Relaxed surfaces of Y3C2 (C2/m)

Miller indices refer to the conventional cell with roughly a = 18.8 Å, b = 3.7 Å, c = 6.2 Å, beta = 109.2°. A slab's termination, or an adsorbate's site, needn't be the most stable one. Unless it was free, the lattice is the bulk crystal's, which may come from another functional.

A (20-1) slab (8 C and 12 Y atoms, net moment 2 μB), relaxed in r2SCAN with the first 7 atoms held:
20
Lattice="3.6514 0 0 1.8257 9.5056 0 0 0 25.955" pbc="T T F"
C 3.651 2.152 11.062
Y 1.826 0.471 11.64
C 1.826 8.049 12.066
Y 3.651 6.542 12.386
Y 3.651 2.658 13.569
C 1.826 1.076 14.021
Y 1.826 8.999 14.474
Y 3.651 4.787 7.848
C 1.826 3.299 8.256
Y 3.651 1.717 8.713
Y 1.826 7.328 9.75
C 3.651 5.791 10.01
Y 1.826 3.87 10.607
Y 1.826 5.085 15.633
C 3.651 3.575 16.104
Y 1.826 1.647 16.441
C 1.826 9.421 16.81
Y 3.651 7.908 17.524
C 1.826 5.984 17.833
Y 3.651 4.606 18.299

A (40-1) slab (24 C and 36 Y atoms, net moment 5.9 μB), relaxed in r2SCAN:
60
Lattice="3.6514 0 0 0 26.1483 0 0 0 28.2098" pbc="T T F"
Y 1.826 1.713 7.822
Y 0 15.194 8.033
C 1.826 16.65 8.405
C 0 3.148 8.716
Y 0 18.358 8.725
Y 1.826 4.868 8.996
C 0 1.758 9.227
Y 0 22.452 9.438
Y 1.826 8.948 9.742
C 1.826 24.039 9.791
C 0 10.539 10.023
Y 0 25.633 10.149
Y 1.826 12.12 10.235
Y 1.826 16.472 10.826
C 0 17.989 11.029
Y 0 3.142 11.205
C 1.826 4.691 11.315
Y 1.826 19.928 11.517
C 0 21.685 11.722
Y 0 6.569 11.806
C 1.826 8.342 12.073
Y 1.826 23.424 12.117
Y 0 10.098 12.381
C 0 25.352 12.632
C 1.826 12.085 12.709
Y 0 13.588 13.04
Y 1.826 0.618 13.205
Y 0 17.758 13.686
C 1.826 19.377 13.947
Y 1.826 4.441 13.979
Y 0 20.987 14.231
C 0 6.05 14.263
Y 1.826 7.669 14.523
Y 0 24.809 15.004
Y 1.826 11.839 15.17
C 0 13.343 15.5
C 1.826 0.075 15.578
Y 1.826 15.329 15.829
Y 0 2.003 16.093
C 0 17.085 16.137
Y 1.826 18.859 16.404
C 1.826 3.743 16.488
Y 0 5.5 16.692
C 0 20.736 16.895
Y 1.826 22.285 17.004
C 1.826 7.438 17.18
Y 0 8.955 17.384
Y 0 13.307 17.974
Y 1.826 25.943 18.061
C 1.826 14.888 18.186
C 0 1.388 18.419
Y 0 16.479 18.467
Y 1.826 2.975 18.772
C 1.826 23.67 18.983
Y 0 20.56 19.213
Y 1.826 7.07 19.484
C 1.826 22.28 19.494
C 0 8.778 19.805
Y 1.826 10.233 20.177
Y 0 23.714 20.388

A (30-1) slab (16 C and 24 Y atoms, net moment 4.7 μB), relaxed in r2SCAN with the first 20 atoms held:
40
Lattice="3.6514 0 0 0 21.9754 0 0 0 23.1885" pbc="T T F"
Y 1.826 5.442 10.21
Y 1.826 20.359 10.212
C 0 3.667 10.314
C 0 7.412 10.319
Y 1.826 13.009 10.324
C 0 14.654 10.314
Y 1.826 16.3 10.304
C 0 21.897 10.309
Y 1.826 1.892 10.418
Y 1.826 8.95 10.417
Y 0 7.538 12.772
Y 0 14.596 12.77
Y 0 0.188 12.884
C 1.826 1.833 12.874
Y 0 3.479 12.865
C 1.826 9.076 12.869
C 1.826 12.821 12.874
C 1.826 16.566 12.879
Y 0 11.046 12.978
Y 0 18.104 12.977
Y 0 11.401 7.555
Y 0 18.223 7.644
C 1.826 5.525 7.845
Y 0 14.78 7.838
Y 0 21.63 7.812
Y 0 3.869 7.899
Y 0 7.106 7.859
C 1.826 12.767 7.882
C 1.826 16.557 7.94
C 1.826 20.129 7.881
C 0 21.906 15.249
C 0 3.721 15.307
Y 1.826 9.382 15.33
C 0 10.963 15.343
Y 1.826 12.618 15.289
C 0 18.334 15.307
Y 1.826 1.707 15.35
Y 1.826 16.833 15.377
Y 1.826 20.24 15.545
Y 1.826 5.086 15.633

A (10-1) slab (16 C and 24 Y atoms, net moment 3.9 μB), relaxed in r2SCAN:
40
Lattice="3.6514 0 0 0 17.868 0 0 0 26.9512" pbc="T T F"
Y 0 9.967 7.741
Y 0 1.354 7.924
C 1.826 0.131 8.807
C 1.826 9.047 8.795
Y 1.826 4.315 8.886
Y 1.826 13.442 8.878
C 0 3.037 9.665
Y 0 16.601 9.751
Y 0 7.466 9.909
C 0 14.251 9.918
C 1.826 5.833 10.701
Y 1.826 1.381 10.869
Y 1.826 10.191 11.003
Y 0 4.534 11.642
C 0 8.794 11.909
C 0 17.839 11.914
Y 0 13.228 12.089
Y 1.826 7.495 12.907
C 1.826 11.827 12.871
Y 1.826 16.395 13.003
Y 0 10.232 13.948
Y 0 1.264 14.044
C 0 14.8 14.081
Y 1.826 13.399 14.862
C 1.826 8.788 15.037
C 1.826 17.833 15.042
Y 1.826 4.225 15.309
Y 0 16.436 15.949
Y 0 7.378 16.082
C 0 2.926 16.25
Y 1.826 1.293 17.042
C 1.826 12.376 17.034
Y 1.826 10.026 17.2
C 1.826 5.722 17.286
Y 0 4.444 18.065
C 0 8.628 18.144
Y 0 13.185 18.073
C 0 17.58 18.156
Y 1.826 7.405 19.027
Y 1.826 16.66 19.21
